Relaxed point defects in Sc5SbTe5 (C2/m)

Each is one defect in a periodic cell, named by the atoms that it adds and removes. Nearby atoms may have rearranged, and its site needn't be the most stable one. Unless it was free, the lattice is the bulk crystal's, which may come from another functional.

One interstitial S atom (SSb6Sc30Te30), relaxed in r2SCAN+rVV10 with the lattice free:
67
Lattice="-13.1516 0.0203 -0.0489 9.1886 -8.851 -7.8504 -9.1611 -8.7236 7.7389" pbc="T T T"
Sc 0.059 -8.855 -6.581
Te 6.561 -8.882 -6.571
Te -2.632 -8.876 -5.287
Sc 3.901 -8.835 -5.308
Sc -2.647 -5.984 -5.285
Te 3.918 -5.912 -5.237
Te -5.321 -11.83 -4.194
Te 1.335 -8.827 -3.981
Te -5.229 -5.813 -4.019
Sc -7.866 -11.685 -2.758
Te -7.827 -8.766 -2.764
Te -7.97 -14.583 -2.733
Te -1.228 -11.741 -2.7
Sc -1.261 -8.827 -2.688
Te -1.249 -5.894 -2.686
Sc -7.808 -5.825 -2.697
Sc -1.187 -2.954 -2.549
Sc -4.007 -11.678 -1.771
Sc -10.485 -8.785 -1.459
Te -3.939 -2.897 -1.5
Sc -10.581 -14.619 -1.45
Te -3.854 -14.626 -1.385
Te -10.506 -11.694 -1.376
Sc -3.951 -5.854 -1.447
Te -10.459 -5.844 -1.416
Sc -10.498 -2.91 -1.387
Te -3.836 -8.78 -1.293
Sb -6.439 -11.704 -0.233
Sb -13.135 -14.576 -0.124
Sc -6.534 -14.633 -0.146
Sc -6.541 -8.773 -0.114
Sb 0.08 -8.737 -0.113
Sc -13.112 -5.794 -0.096
Sb -6.521 -5.846 -0.117
Sb -13.084 -2.896 -0.054
Sc -6.533 -2.918 -0.105
Sc -13.274 -11.604 0.393
Te -2.971 -11.851 0.842
Sc -8.874 -11.696 1.1
Sc -2.611 -2.961 1.139
Te -9.146 -14.659 1.151
Sc -2.559 -14.699 1.237
Te -9.203 -8.784 1.2
Sc -9.07 -5.863 1.207
Te -2.642 -5.887 1.17
Te -9.152 -2.926 1.246
Sc -2.386 -9.012 1.506
Te -11.296 -11.851 2.477
Sc -5.32 -11.696 2.5
Te -5.18 -8.769 2.528
Te -11.717 -5.895 2.494
Sc -5.284 -5.827 2.493
Sc -11.816 -2.957 2.521
Te -5.252 -2.912 2.526
S -14.052 -10.629 2.612
Sc -12.179 -9.01 2.64
Te -7.801 -11.667 3.825
Te -7.841 -5.839 3.829
Te -14.5 -7.826 3.951
Te -16.987 -11.605 4.99
Sc -17.004 -8.663 5.119
Te -10.486 -8.74 5.08
Sc -10.414 -5.805 5.141
Te -19.669 -8.704 6.375
Sc -13.157 -8.685 6.383
Sb -15.725 -8.71 7.697
Sc -9.16 -8.709 7.72
